Relaxed crystal structures

Lu3InN4 (P2/c), relaxed in r2SCAN:
{"group": "P2/c", "cell": {"a": 5.781, "b": 6.7, "c": 5.811, "beta": 109.41}, "sites": [["In", "2e", 0, 0.1279, 0.25], ["Lu", "2e", 0, 0.6279, 0.25], ["Lu", "2f", 0.5, 0.3747, 0.25], ["Lu", "2f", 0.5, 0.8764, 0.25], ["N", "4g", 0.2524, 0.3795, 0.5043], ["N", "4g", 0.2538, 0.1254, -0.0007]]}

LaB3N4 (P-62c), relaxed in r2SCAN:
{"group": "P-62c", "cell": {"a": 4.396, "c": 8.774}, "sites": [["La", "2d", "2/3", "1/3", 0.25], ["B", "2a", 0, 0, 0], ["B", "4f", "1/3", "2/3", 0.0684], ["N", "6g", 0.3312, 0, 0], ["N", "2c", "1/3", "2/3", 0.25]]}

InAl3N4 (I-42m), relaxed in r2SCAN:
{"group": "I-42m", "cell": {"a": 4.532, "c": 8.966}, "sites": [["In", "2a", 0, 0, 0], ["Al", "2b", 0, 0, 0.5], ["Al", "4d", 0, 0.5, 0.25], ["N", "8i", 0.2738, 0.2738, 0.1351]]}

Cd3MoN4 (I-42m), relaxed in r2SCAN:
{"group": "I-42m", "cell": {"a": 4.991, "c": 9.751}, "sites": [["Mo", "2a", 0, 0, 0], ["Cd", "2b", 0, 0, 0.5], ["Cd", "4d", 0, 0.5, 0.25], ["N", "8i", 0.2165, 0.2165, 0.1102]]}

Cd3WN4 (I-42m), relaxed in r2SCAN:
{"group": "I-42m", "cell": {"a": 4.997, "c": 9.772}, "sites": [["W", "2a", 0, 0, 0], ["Cd", "2b", 0, 0, 0.5], ["Cd", "4d", 0, 0.5, 0.25], ["N", "8i", 0.2168, 0.2168, 0.1104]]}

InGa3N4 (Pmc21), relaxed in r2SCAN:
{"group": "Pmc2_1", "cell": {"a": 3.262, "b": 11.382, "c": 5.323}, "sites": [["In", "2a", 0, 0.1689, 0], ["Ga", "2a", 0, 0.6618, -0.0004], ["Ga", "2b", 0.5, 0.4234, -0.0017], ["Ga", "2b", 0.5, 0.9134, 1.0016], ["N", "2a", 0, 0.1725, 0.4049], ["N", "2a", 0, 0.6517, 0.3694], ["N", "2b", 0.5, 0.4148, 0.3707], ["N", "2b", 0.5, 0.9304, 0.3619]]}
